Relaxed point defects in VCa3O4 (R-3m)

Each is one defect in a periodic cell, named by the atoms that it adds and removes. Nearby atoms may have rearranged, and its site needn't be the most stable one. Unless it was free, the lattice is the bulk crystal's, which may come from another functional.

One V vacancy (Ca48O64V15, net moment 1 μB), relaxed in r2SCAN+U:
127
Lattice="3.3084 3.8242 10.6466 16.5418 3.8242 10.6466 -3.3084 15.3107 10.6416" pbc="T T T"
Ca 1.644 0.917 2.442
O 1.664 2.877 3.944
Ca 1.659 4.777 5.359
O 6.611 3.83 6.741
O 1.659 6.696 6.749
O 3.306 3.837 6.793
Ca 6.654 5.756 8.068
Ca 1.65 8.614 8.126
Ca 3.276 5.699 8.215
O 11.646 4.747 9.548
O 8.302 4.795 9.506
O 5.112 5.037 9.543
O 3.319 7.641 9.516
O 6.548 7.625 9.533
O 1.677 10.526 9.508
V 9.954 3.826 10.645
V 13.295 3.825 10.644
V 4.925 6.665 10.649
V 8.243 6.691 10.649
V 11.558 6.686 10.645
V 6.627 9.544 10.643
V 0.024 9.565 10.642
V 3.334 9.565 10.643
V 1.634 12.441 10.643
V 6.653 3.844 10.66
O 9.915 5.734 11.785
O 13.225 5.707 11.775
O 6.59 5.767 11.787
O 3.425 5.987 11.778
O 4.973 8.541 11.757
O 1.672 8.611 11.78
O 8.273 8.595 11.784
O 0.004 11.461 11.78
O 3.308 11.475 11.781
O -1.499 14.283 11.824
Ca 14.936 4.792 13.089
Ca 8.268 4.78 13.182
Ca 11.583 4.786 13.188
Ca 6.62 7.643 13.203
Ca 3.309 7.698 13.231
Ca 9.919 7.653 13.173
Ca 13.232 7.654 13.162
Ca 1.653 10.528 13.162
Ca 4.963 10.514 13.171
Ca 8.268 10.525 13.162
Ca 0.025 13.378 13.174
Ca 3.312 13.396 13.161
O 8.266 12.44 14.548
O 8.27 6.694 14.584
O 11.579 6.696 14.568
O 14.884 6.69 14.551
O 3.314 9.585 14.59
O 6.608 9.561 14.577
O 9.918 9.56 14.569
O 13.231 9.559 14.553
O 1.68 12.433 14.572
O 4.945 12.427 14.577
O 0.009 15.318 14.572
O 3.313 15.307 14.562
Ca 9.919 11.494 15.926
Ca 13.226 11.481 15.95
Ca 8.276 14.355 15.929
Ca 13.238 5.731 15.957
Ca 16.553 5.733 15.957
Ca 8.264 8.603 16.003
Ca 11.576 8.606 15.957
Ca 14.877 8.607 15.963
Ca 3.307 11.487 15.968
Ca 6.615 11.465 15.985
Ca 1.654 14.355 15.969
Ca 4.96 14.357 15.978
Ca -0.004 17.218 15.992
Ca 3.294 17.232 15.997
O 13.222 13.369 17.341
O 16.529 7.646 17.356
O 13.234 7.655 17.369
O 8.257 10.522 17.373
O 11.592 10.531 17.352
O 14.863 10.524 17.354
O 3.31 13.394 17.377
O 6.615 13.393 17.363
O 9.92 13.391 17.357
O 1.66 16.271 17.38
O 4.966 16.266 17.368
O 8.273 16.26 17.356
Ca 16.5 9.589 18.715
Ca 8.262 12.434 18.742
Ca 13.23 15.27 18.745
Ca 8.273 18.171 18.741
Ca 13.234 9.562 18.768
Ca 11.573 12.434 18.757
Ca 14.879 12.438 18.766
Ca 3.298 15.319 18.78
Ca 6.618 15.309 18.763
Ca 9.927 15.302 18.753
Ca 4.954 18.181 18.77
Ca 1.599 18.201 18.918
O 14.902 14.327 20.15
O 13.205 17.054 20.086
O 6.614 17.226 20.149
O 17.924 8.615 20.158
O 13.215 11.469 20.15
O 16.519 11.477 20.154
O 8.282 14.345 20.15
O 11.571 14.325 20.151
O 3.312 17.232 20.157
O 9.9 17.252 20.153
V 18.166 10.53 21.295
V 13.252 13.383 21.286
V 8.255 16.266 21.285
V 11.541 16.259 21.267
V 14.863 16.26 21.287
O 14.896 12.418 22.425
O 9.892 15.284 22.425
O 13.203 15.29 22.417
O 5 18.179 22.425
O 8.34 18.213 22.382
O 11.301 18.186 22.419
Ca 13.233 17.276 23.656
Ca 14.878 14.358 23.796
Ca 9.894 17.187 23.862
O 13.223 19.137 25.144
O 14.871 16.261 25.187
O 9.927 19.142 25.207
Ca 14.879 18.173 26.57
O 14.869 20.077 27.998
Ca 14.92 21.984 29.483
